Relaxed structures from a DFT study of an O vacancy near the interface of amorphous Al2O3 on amorphous In3GaZn2O8

They can include metastable forms and reference structures, such as a clean host or a free molecule. Learned potentials proposed many of the starting structures, and made any amorphous part.

A periodic cell (Al52Ga10In30O157Zn20, charge +1, net moment 1 μB), relaxed in r2SCAN:
269
Lattice="11 0 0 0 11 0 0 0 26.1985" pbc="T T T"
O 0.327 10.064 0.22
O 7.532 9.47 0.26
In 8.242 3.512 0.401
In 2.557 3.755 0.647
O 5.543 7.162 0.633
Zn 6.906 0.227 0.812
Zn 3.583 0.346 0.778
O 9.227 5.176 1.026
Ga 5.733 5.273 1.048
In 3.471 7.463 1.113
In 9.387 9.105 1.095
O 5.974 3.195 1.157
O 1.317 7.729 1.17
O 3.855 5.223 1.428
In 0.09 6.03 1.429
Zn 0.047 2.448 1.628
O 9.181 2.249 1.736
O 3.268 9.682 1.752
O 3.291 2.046 1.925
Zn 1.332 9.711 1.964
O 1.039 4.001 2.291
O 5.84 0.126 2.447
O 9.447 7.493 2.435
O 0.862 0.813 2.566
O 8.856 10.517 2.597
Zn 8.457 5.73 2.721
In 5.335 2.133 2.8
O 6.524 5.633 2.765
O 3.941 7.274 3.184
Zn 4.125 5.195 3.422
Ga 10.335 0.116 3.5
Ga 2.334 1.557 3.481
Zn 8.876 2.745 3.554
In 4.285 9.477 3.58
O 0.577 6.536 3.653
O 0.25 9.458 3.651
O 7.168 1.973 3.964
O 9.446 4.523 4.044
Ga 10.195 7.757 4.145
O 4.702 3.528 4.218
O 6.164 8.935 4.178
In 7.266 10.711 4.158
O 3.513 0.373 4.305
In 0.651 4.465 4.34
Zn 2.325 7.141 4.314
O 10.054 1.508 4.626
In 6.418 6.914 4.561
O 2.67 5.308 4.849
O 1.77 2.596 4.908
O 8.54 7.157 5.048
O 2.973 8.725 5.266
Zn 1.198 9.499 5.384
In 6.318 2.903 5.629
O 8.809 10.179 5.626
O 6.845 5.018 5.669
O 10.846 8.134 5.931
O 6.293 0.465 5.989
Zn 4.28 0.52 6.069
In 8.959 5.039 6.075
In 3.151 3.883 6.187
O 5.251 7.059 6.335
O 0.123 4.859 6.355
In 9.167 1.069 6.484
Zn 1.183 1.588 6.521
O 4.533 2.394 6.633
O 8.141 2.976 6.754
In 8.858 8.438 6.882
O 1.242 10.671 6.865
Zn 0.395 6.61 7.079
In 3.892 8.307 7.18
Zn 5.88 5.53 7.293
O 10.646 1.921 7.584
O 9.373 6.473 7.675
O 4.248 10.374 7.714
O 2.161 2.798 7.777
O 1.79 7.815 7.929
O 4.177 4.766 8.043
In 6.415 10.775 8.006
O 7.209 8.8 8.149
Ga 0.962 9.537 8.252
O 8.341 0.59 8.382
In 4.03 2.601 8.715
O 10.206 9.226 8.839
O 5.92 1.712 8.92
In 7.768 2.794 8.853
O 6.858 4.852 8.88
In 0.395 3.075 9.088
Zn 8.646 5.638 9.261
O 4.328 8.069 9.327
O 9.453 3.876 9.687
Zn 2.355 7.453 9.827
O 1.796 9.847 9.88
In 3.9 10.166 9.937
In 4.914 5.311 9.973
In 9.333 0.087 10.12
In 6.635 8.303 10.11
O 5.995 10.335 10.248
O 3.193 1.241 10.416
O 1.863 3.802 10.376
O 8.572 7.222 10.449
Ga 10.217 8.082 10.366
O 10.853 1.444 10.464
O 4.768 3.365 10.647
O 0.612 6.962 10.663
O 7.976 1.656 10.842
Zn 1.425 0.509 10.895
Zn 6.011 1.526 10.923
O 3.256 6.246 11.114
O 6.079 6.525 11.166
Ga 3.165 2.879 11.437
O 9.886 9.55 11.533
In 9.245 2.946 11.818
In 1.446 5.304 11.876
O 3.711 9.54 12.039
Zn 7.946 6.338 12.139
In 4.53 7.47 12.302
O 10.834 4.033 12.403
O 7.94 4.491 12.56
O 6.276 8.648 12.582
O 5.228 1.276 12.675
Zn 5.459 10.384 12.824
O 2.826 3.862 12.9
O 9.945 1.374 13.267
Ga 9.903 8.965 13.298
Ga 0.774 1.362 13.484
O 8.681 7.567 13.486
In 2.426 9.34 13.644
O 0.586 8.318 13.742
O 0.964 5.6 14.05
O 3.424 7.458 13.993
Al 10.956 4.179 14.14
Ga 5.852 2.067 14.194
O 5.655 3.911 14.201
Al 7.514 4.201 14.25
Zn 3.804 4.413 14.392
O 7.663 2.402 14.455
O 1.419 10.964 14.484
In 7.108 8.5 14.555
O 0.891 2.78 14.663
O 6.308 10.438 14.655
O 9.414 9.924 14.816
O 9.425 4.487 14.967
Al 0.717 7.036 14.968
In 9.102 1.071 15.21
O 7.262 5.685 15.322
O 3.048 9.341 15.693
O 5.21 1.56 15.907
O 4.025 5.737 15.903
Al 8.948 5.933 15.93
O 10.176 7.225 15.857
Al 3.63 7.598 15.861
O 5.603 7.661 15.908
O 2.985 3.5 16.239
O 1.903 6.872 16.224
Al 1.838 10.509 16.248
Al 6.11 0.051 16.28
Al 9.749 8.944 16.304
Al 1.198 2.609 16.437
Al 5.754 5.828 16.369
O 8.052 8.471 16.593
O 10.364 2.044 16.662
Al 2.336 5.166 16.683
O 7.792 0.384 16.777
O 2.033 1.129 16.861
Al 4.513 2.852 16.949
O 0.287 9.712 16.897
O 0.621 4.286 16.96
O 5.723 4.155 17.198
Al 9.766 3.555 17.398
O 5.467 9.827 17.373
O 8.868 5.13 17.501
Al 6.517 8.262 17.471
O 8.025 2.861 17.827
O 6.601 6.398 17.939
O 3.842 7.732 17.856
Al 7.246 4.434 18.103
O 2.58 10.247 18.186
Al 7.889 1.206 18.341
Al 4.072 9.387 18.349
O 4.18 2.024 18.445
O 2.516 5.28 18.436
Al 0.819 9.616 18.649
Al 2.515 1.126 18.707
O 1.409 2.572 18.806
Al 2.685 6.945 18.938
Al 1.095 4.358 19.116
O 1.308 7.996 19.14
O 6.438 0.598 19.159
O 10.182 3.488 19.182
O 6.795 8.547 19.228
O 10.132 9.095 19.246
O 9.311 0.872 19.352
O 0.018 5.747 19.434
O 0.78 0.204 19.544
Al 10.867 1.844 19.537
Al 7.184 6.813 19.674
O 7.475 4.75 19.855
Al 10.643 7.439 19.894
Al 5.047 1.554 19.964
Al 9.407 5.042 19.956
O 8.899 6.815 20.013
O 4.501 9.368 20.137
Al 6.35 9.998 20.287
Al 9.451 10.343 20.256
O 3.323 0.888 20.396
O 3.394 6.784 20.543
O 1.809 4.314 20.908
O 5.899 6.405 20.856
O 5.881 2.85 20.96
O 7.943 10.215 21.066
O 0.413 1.9 21.274
Al 6.101 4.653 21.316
Al 4.792 7.776 21.294
O 5.538 0.38 21.386
Al 0.929 0.187 21.457
O 2.054 9.825 21.548
Al 3.767 10.495 21.484
O 9.803 4.644 21.636
O 0.124 7.433 21.61
Al 2.91 5.507 21.651
O 10.388 10.398 21.73
O 6.134 8.799 21.963
Al 1.338 3.094 22.098
O 4.33 4.586 22.211
Al 6.47 1.695 22.299
Al 1.667 8.157 22.392
Al 0.075 5.765 22.531
O 3.592 8.265 22.586
O 8.135 2.286 22.689
Al 7.522 9.578 22.658
O 7.148 4.858 22.825
O 1.851 6.307 22.812
O 2.731 2.411 23.01
Al 8.778 4.079 22.972
O 0.605 4.047 23.338
O 3.947 10.912 23.3
O 0.979 0.411 23.436
Al 10.419 10.003 23.433
Al 4.107 3.405 23.518
O 8.943 8.903 23.479
O 6.999 0.085 23.574
O 5.553 2.39 23.689
O 9.796 5.896 23.783
Al 2.613 0.855 23.884
O 0.704 8.799 23.866
O 4.961 6.425 24.1
Al 6.514 5.757 24.237
Al 4.099 7.896 24.218
Al 8.492 1.48 24.261
Al 9.209 7.384 24.431
Al 5.376 10.794 24.355
O 9.797 0.317 24.576
O 9.302 3.36 24.603
O 7.512 7.111 24.85
O 5.344 9.09 24.821
Al 0.031 3.853 24.969
O 3.978 3.39 25.304
Al 0.492 0.606 25.374
O 2.776 8.044 25.358
O 2.312 0.622 25.565
Al 5.656 2.585 25.596
O 6.564 4.599 25.578
Al 0.98 8.403 25.631
O 7.427 1.778 25.665
O 5.154 0.758 25.837
O 10.223 7.765 25.821
Al 6.508 8.208 25.833
O 0.415 2.332 25.869
O 0.989 4.95 25.977

A periodic cell (Al52Ga10In30O157Zn20, charge +2), relaxed in r2SCAN:
269
Lattice="11 0 0 0 11 0 0 0 26.1985" pbc="T T T"
O 0.348 10.083 0.217
O 7.553 9.478 0.271
In 8.283 3.51 0.389
In 2.571 3.743 0.634
O 5.577 7.166 0.654
Zn 6.916 0.232 0.806
Zn 3.607 0.338 0.757
O 9.25 5.173 1.03
Ga 5.756 5.271 1.048
In 3.49 7.441 1.094
In 9.412 9.119 1.086
O 6.001 3.195 1.164
O 1.339 7.741 1.177
O 3.877 5.205 1.428
In 0.099 6.051 1.395
Zn 0.065 2.436 1.611
O 9.202 2.231 1.738
O 3.289 9.674 1.732
O 3.315 2.024 1.936
Zn 1.354 9.724 1.943
O 1.067 3.974 2.282
O 9.458 7.498 2.424
O 5.854 0.095 2.464
O 0.87 0.803 2.582
O 8.867 10.509 2.62
Zn 8.478 5.726 2.713
In 5.355 2.121 2.789
O 6.543 5.61 2.779
O 3.972 7.247 3.167
Zn 4.131 5.154 3.414
Ga 10.344 0.124 3.511
Ga 2.357 1.528 3.481
In 4.333 9.451 3.528
Zn 8.884 2.704 3.555
O 0.243 9.444 3.628
O 0.572 6.511 3.657
O 7.174 1.938 3.97
O 9.446 4.488 4.026
Ga 10.211 7.749 4.131
O 4.7 3.489 4.244
In 7.288 10.687 4.167
O 3.504 0.309 4.308
In 0.642 4.422 4.307
Zn 2.337 7.101 4.258
O 6.17 8.921 4.262
In 6.424 6.872 4.547
O 10.046 1.479 4.686
O 2.65 5.268 4.829
O 1.766 2.541 4.921
O 8.563 7.114 5.028
O 3.001 8.676 5.217
Zn 1.271 9.519 5.262
In 6.323 2.824 5.649
O 6.857 4.93 5.683
O 8.805 10.149 5.661
Zn 4.305 0.418 6.047
O 6.337 0.481 6.043
O 10.89 8.123 5.951
In 3.14 3.824 6.14
In 8.947 4.969 6.05
O 0.089 4.72 6.346
O 5.219 6.906 6.28
Zn 1.171 1.537 6.534
In 9.156 1.003 6.553
O 4.492 2.302 6.618
O 8.152 2.908 6.819
In 8.86 8.371 6.848
O 1.32 10.595 6.814
Zn 0.38 6.479 6.997
In 3.886 8.188 7.091
Zn 5.879 5.433 7.297
O 10.685 1.672 7.724
O 9.346 6.388 7.652
O 4.305 10.254 7.681
O 2.092 2.833 7.797
O 1.806 7.595 7.823
O 4.162 4.668 8.035
O 7.138 8.73 7.994
Ga 0.872 9.266 7.979
In 6.43 10.741 8.041
O 8.31 0.582 8.518
In 4.008 2.524 8.647
O 10.156 9.108 8.692
In 7.742 2.794 8.905
O 6.789 4.818 8.948
O 5.89 1.687 9.034
In 0.298 3.079 9.075
O 4.306 7.853 9.215
Zn 8.62 5.597 9.257
O 1.797 9.575 9.619
O 9.426 3.866 9.737
Zn 2.269 7.418 9.777
In 6.506 8.062 9.844
In 3.879 10.027 9.824
In 4.725 5.285 9.969
Zn 1.256 0.287 10.126
O 3.051 1.1 10.112
O 5.975 10.08 10.242
In 9.229 0.209 10.316
Ga 10.06 8.109 10.271
O 8.449 7.191 10.427
O 1.667 3.819 10.505
O 0.451 6.971 10.543
O 10.904 1.414 10.576
O 4.508 3.335 10.726
O 7.918 1.776 10.988
Zn 5.917 1.853 11.017
Ga 2.875 2.627 11.247
O 3.081 6.197 11.161
O 5.93 6.484 11.161
O 9.818 9.552 11.493
In 1.143 5.451 11.801
O 3.64 9.422 11.889
In 9.085 3.023 12.131
Zn 7.781 6.463 12.212
Zn 5.559 10.239 12.349
In 4.44 7.382 12.366
O 5.309 1.063 12.608
O 10.696 4.144 12.576
O 7.726 4.589 12.656
O 6.177 8.523 12.769
O 2.534 2.261 12.958
Ga 9.916 8.977 13.296
O 10.114 1.508 13.386
O 8.645 7.636 13.499
In 2.488 9.411 13.633
Ga 0.93 1.566 13.686
O 0.618 8.357 13.672
O 1.083 5.648 13.983
O 3.361 7.518 14.035
O 5.324 3.523 14.109
Ga 5.953 1.622 14.235
Al 7.014 4.13 14.198
O 7.668 2.432 14.35
Al 0.021 4.282 14.305
Zn 3.424 3.311 14.379
O 1.444 0.005 14.457
In 7.113 8.685 14.613
O 6.443 10.702 14.734
O 9.429 9.972 14.8
O 1.045 2.978 14.863
Al 0.783 7.093 14.932
In 9.161 1.142 15.279
O 9.632 4.466 15.32
O 7.19 5.543 15.325
O 3.103 9.408 15.685
O 10.185 7.255 15.765
Al 8.905 5.974 15.933
Al 3.651 7.645 15.893
O 5.664 7.726 15.921
O 5.288 1.576 16.041
O 4.05 5.838 16
O 1.903 6.938 16.237
Al 1.877 10.545 16.241
O 3.072 3.517 16.304
Al 9.793 8.967 16.282
Al 5.73 5.89 16.435
Al 6.217 0.117 16.454
O 8.094 8.498 16.598
O 10.427 2.108 16.723
Al 1.24 2.671 16.68
Al 2.465 5.253 16.689
O 2.099 1.155 16.84
O 7.922 0.431 16.86
O 0.325 9.743 16.877
Al 4.604 2.899 17.03
O 0.724 4.399 17.055
Al 9.802 3.726 17.266
O 5.754 4.215 17.259
O 5.523 9.847 17.417
Al 6.56 8.29 17.505
O 8.868 5.288 17.572
O 8.071 2.959 17.767
O 3.861 7.801 17.872
O 6.609 6.464 17.971
Al 7.287 4.511 18.127
O 2.618 10.288 18.194
Al 7.956 1.334 18.385
Al 4.106 9.435 18.375
O 4.19 2.076 18.498
O 2.593 5.344 18.456
Al 0.845 9.668 18.643
Al 2.547 1.139 18.725
O 1.443 2.619 18.711
Al 2.713 7.008 18.957
O 6.474 0.685 19.134
O 10.225 3.577 19.119
Al 1.115 4.45 19.054
O 1.337 8.063 19.161
O 10.156 9.165 19.241
O 6.848 8.6 19.255
O 9.342 0.967 19.405
O 0.817 0.274 19.508
Al 10.888 1.931 19.502
O 0.063 5.831 19.455
Al 7.223 6.867 19.713
O 7.503 4.801 19.878
Al 9.452 5.102 19.935
Al 10.668 7.51 19.914
Al 5.071 1.606 19.992
O 8.933 6.875 20.048
O 4.542 9.419 20.152
Al 6.386 10.049 20.298
Al 9.478 10.411 20.258
O 3.337 0.925 20.425
O 3.43 6.846 20.557
O 1.85 4.348 20.874
O 5.935 6.456 20.884
O 5.915 2.897 20.972
O 7.975 10.276 21.076
O 0.465 1.96 21.231
Al 6.137 4.699 21.325
Al 4.826 7.822 21.311
Al 0.97 0.245 21.434
O 5.579 0.428 21.381
O 2.079 9.865 21.543
Al 3.792 10.526 21.497
O 9.838 4.678 21.619
Al 2.942 5.54 21.63
O 0.143 7.496 21.631
O 10.429 10.452 21.718
O 6.165 8.85 21.979
Al 1.381 3.144 22.075
O 4.363 4.631 22.213
Al 6.505 1.743 22.301
Al 1.699 8.197 22.388
Al 0.103 5.803 22.513
O 3.624 8.315 22.6
O 8.171 2.314 22.689
Al 7.564 9.615 22.66
O 7.184 4.884 22.835
O 1.88 6.341 22.792
O 2.767 2.455 23.002
Al 8.821 4.112 22.964
O 0.638 4.08 23.323
O 3.985 10.953 23.301
O 1.012 0.467 23.422
Al 10.458 10.032 23.414
Al 4.141 3.446 23.516
O 8.983 8.93 23.473
O 7.036 0.112 23.588
O 5.586 2.425 23.695
O 9.825 5.917 23.774
Al 2.647 0.9 23.874
O 0.746 8.845 23.87
O 4.994 6.449 24.127
Al 6.547 5.774 24.247
Al 4.124 7.917 24.224
Al 8.514 1.487 24.251
Al 9.238 7.406 24.419
Al 5.41 10.81 24.355
O 9.83 0.337 24.567
O 9.337 3.384 24.602
O 5.362 9.11 24.841
O 7.546 7.13 24.857
Al 0.066 3.875 24.952
O 4.004 3.401 25.307
Al 0.522 0.626 25.351
O 2.796 8.043 25.36
O 2.342 0.636 25.553
Al 5.686 2.603 25.593
O 6.59 4.608 25.588
Al 1.006 8.423 25.625
O 7.457 1.79 25.664
O 5.188 0.773 25.844
O 10.255 7.773 25.818
Al 6.53 8.215 25.838
O 0.458 2.353 25.862
O 1.017 4.966 25.975

A periodic cell (Al52Ga10In30O157Zn20, charge +2), relaxed in HSE06:
269
Lattice="11 0 0 0 11 0 0 0 26.1985" pbc="T T T"
O 0.337 10.032 0.203
O 7.531 9.43 0.284
In 8.275 3.456 0.402
In 2.594 3.707 0.65
O 5.55 7.147 0.637
Zn 6.871 0.189 0.767
Zn 3.589 0.319 0.754
O 9.294 5.089 1.047
Ga 5.76 5.257 1.028
O 5.995 3.161 1.149
In 3.482 7.435 1.087
O 1.328 7.668 1.143
In 9.393 9.069 1.09
O 3.888 5.175 1.422
In 0.145 5.951 1.401
Zn 0.081 2.361 1.605
O 9.21 2.235 1.776
O 3.288 9.647 1.751
Zn 1.346 9.689 1.929
O 3.329 1.989 1.952
O 1.089 3.919 2.279
O 9.509 7.435 2.399
O 5.879 0.119 2.45
O 0.876 0.75 2.617
O 8.933 10.459 2.641
O 6.597 5.594 2.73
Zn 8.537 5.659 2.722
In 5.389 2.115 2.801
O 3.989 7.216 3.148
Zn 4.118 5.107 3.394
Ga 2.373 1.472 3.495
Ga 10.384 0.034 3.6
Zn 8.972 2.655 3.614
O 0.305 9.374 3.636
In 4.324 9.436 3.556
O 0.625 6.424 3.66
O 7.225 1.934 3.959
O 9.569 4.445 4.107
Ga 10.269 7.679 4.081
O 6.209 8.921 4.14
In 7.328 10.681 4.128
O 3.55 0.298 4.347
O 4.736 3.463 4.257
In 0.728 4.349 4.34
Zn 2.399 7.043 4.293
In 6.435 6.883 4.436
O 10.136 1.432 4.759
O 1.8 2.499 4.927
O 2.666 5.2 4.851
O 8.555 7.069 4.968
O 3.05 8.635 5.24
Zn 1.277 9.363 5.338
O 6.911 4.851 5.623
O 8.906 10.155 5.595
In 6.47 2.753 5.686
O 10.871 8.031 5.877
O 6.396 0.411 5.977
In 8.947 5.028 6.043
Zn 4.384 0.428 6.089
In 3.347 3.731 6.068
O 5.288 6.944 6.161
O 0.124 4.686 6.544
In 9.36 0.944 6.646
Zn 1.387 1.405 6.667
O 4.701 2.283 6.712
In 8.865 8.382 6.734
O 8.349 2.889 6.823
O 1.242 10.545 6.803
Zn 0.422 6.574 7.08
In 4 8.186 7.127
Zn 5.928 5.469 7.187
O 2.26 2.786 7.63
O 9.41 6.464 7.6
O 4.363 10.235 7.715
O 1.879 7.682 7.826
O 4.242 4.7 7.93
O 7.251 8.748 7.984
In 6.522 10.741 7.975
O 10.818 1.532 8.149
Ga 1.099 9.408 8.207
O 8.44 0.458 8.445
In 0.314 3.563 8.351
In 4.18 2.684 8.773
O 6.92 4.932 8.807
In 7.8 2.86 8.88
O 10.374 9.336 8.903
O 6.083 1.676 9.006
O 4.615 7.638 9.111
Zn 8.668 5.724 9.232
O 9.504 3.949 9.615
In 4.872 5.569 9.803
Zn 2.337 7.554 9.844
O 2.045 9.523 9.759
O 1.507 3.954 9.922
In 6.627 8.197 9.883
In 9.933 0.316 9.981
In 3.866 10.374 9.951
O 3.43 1.366 10.236
O 5.978 10.188 10.191
O 8.565 7.287 10.424
Ga 10.215 8.177 10.392
O 4.942 3.669 10.549
O 0.544 6.949 10.541
Zn 6.549 1.006 10.834
O 8.376 1.671 10.77
Zn 1.816 2.241 10.796
O 3.213 6.314 11.121
O 6.067 6.617 11.221
O 0.263 1.347 11.456
In 1.441 5.232 11.498
O 9.96 9.593 11.584
In 9.384 3.177 11.749
O 3.687 9.598 12.037
Ga 4.37 2.926 12.061
Zn 7.857 6.441 12.155
O 2.579 3.33 12.363
In 4.536 7.475 12.388
O 5.457 1.335 12.481
O 10.871 4.388 12.529
O 7.943 4.529 12.562
O 6.164 8.715 12.803
Zn 5.291 10.406 12.912
Ga 9.878 8.923 13.303
Ga 0.441 1.336 13.369
O 9.702 1.861 13.536
O 8.6 7.599 13.538
In 2.303 9.287 13.547
O 0.529 8.156 13.732
O 4.802 3.466 13.808
O 3.332 7.494 13.989
Ga 5.795 1.971 14.306
Zn 2.885 3.66 14.305
Al 0.027 4.193 14.265
Al 7.834 4.275 14.28
O 1.248 10.959 14.261
O 0.985 2.73 14.617
In 7.101 8.689 14.614
O 7.44 2.628 14.694
O 1.273 5.368 14.653
O 6.272 10.764 14.666
O 9.338 9.96 14.796
O 9.471 4.642 14.962
Al 0.736 7.014 15.075
In 8.916 1.157 15.309
O 7.183 5.614 15.293
O 2.999 9.456 15.572
O 3.952 5.836 15.949
O 10.152 7.259 15.883
Al 3.598 7.674 15.86
O 5.592 7.721 15.871
O 5.087 1.616 16.013
Al 8.854 6.05 15.977
Al 1.732 10.554 16.093
O 2.856 3.526 16.292
Al 5.653 5.862 16.344
Al 9.718 8.979 16.296
Al 6.014 0.148 16.388
O 1.876 7.102 16.361
Al 2.285 5.292 16.532
O 10.273 2.099 16.63
Al 1.104 2.611 16.56
O 8.017 8.467 16.585
O 7.718 0.411 16.841
O 1.967 1.111 16.792
O 0.248 9.761 16.842
Al 4.404 2.939 17.009
O 0.476 4.281 17.026
O 5.655 4.189 17.173
O 5.417 9.847 17.364
Al 9.716 3.594 17.452
O 8.793 5.151 17.484
Al 6.441 8.265 17.468
O 7.967 2.892 17.857
O 6.556 6.417 17.905
O 3.862 7.796 17.856
Al 7.176 4.471 18.085
O 2.556 10.276 18.193
O 2.438 5.314 18.33
Al 7.832 1.253 18.406
Al 4.038 9.43 18.377
O 4.087 2.077 18.485
Al 0.807 9.634 18.603
Al 2.457 1.105 18.697
O 1.325 2.555 18.699
Al 2.649 6.966 18.852
Al 1.041 4.391 19.02
O 6.358 0.625 19.147
O 1.278 8.02 19.123
O 10.123 3.495 19.218
O 6.737 8.556 19.215
O 10.105 9.112 19.188
O 9.274 0.89 19.359
O 10.966 5.761 19.418
O 0.74 0.211 19.526
Al 10.825 1.858 19.552
Al 7.147 6.825 19.664
O 7.425 4.79 19.837
Al 10.619 7.458 19.869
Al 4.982 1.582 19.984
Al 9.364 5.071 19.964
O 8.862 6.843 19.993
O 4.471 9.398 20.145
Al 9.442 10.344 20.232
Al 6.311 10.005 20.295
O 3.27 0.896 20.407
O 3.372 6.787 20.47
O 1.804 4.294 20.832
O 5.874 6.423 20.86
O 5.857 2.87 20.955
O 7.924 10.216 21.031
O 0.425 1.899 21.256
Al 6.073 4.674 21.321
Al 4.755 7.785 21.256
Al 0.924 0.182 21.446
O 5.511 0.409 21.385
O 2.042 9.816 21.543
Al 3.741 10.508 21.482
O 9.765 4.662 21.63
Al 2.885 5.506 21.573
O 0.087 7.447 21.59
O 10.375 10.397 21.707
O 6.1 8.827 21.935
Al 1.348 3.108 22.06
O 4.301 4.604 22.196
Al 6.455 1.719 22.288
Al 1.646 8.143 22.361
Al 0.044 5.767 22.502
O 3.573 8.219 22.571
Al 7.508 9.578 22.626
O 8.121 2.291 22.683
O 1.819 6.289 22.742
O 7.13 4.856 22.826
O 2.726 2.429 23.008
Al 8.77 4.091 22.981
O 0.585 4.038 23.301
O 3.932 10.905 23.289
O 0.984 0.406 23.419
O 8.919 8.885 23.443
Al 10.399 9.969 23.401
Al 4.103 3.425 23.514
O 6.994 0.077 23.554
O 5.546 2.402 23.683
O 9.777 5.888 23.768
O 0.692 8.781 23.846
Al 2.611 0.868 23.871
O 4.955 6.4 24.146
Al 8.49 1.46 24.233
Al 6.512 5.742 24.248
Al 4.093 7.873 24.201
Al 5.372 10.776 24.32
Al 9.199 7.378 24.409
O 9.79 0.284 24.539
O 9.306 3.345 24.596
O 7.509 7.099 24.844
O 5.343 9.074 24.803
Al 0.049 3.797 24.941
Al 0.491 0.562 25.328
O 3.991 3.37 25.305
O 2.775 8.027 25.347
O 2.313 0.612 25.548
O 7.44 1.757 25.649
Al 5.67 2.567 25.582
O 6.595 4.585 25.591
Al 0.973 8.378 25.61
O 5.164 0.733 25.812
O 0.388 2.273 25.845
O 10.213 7.764 25.795
Al 6.502 8.189 25.819
O 1.024 4.866 25.963
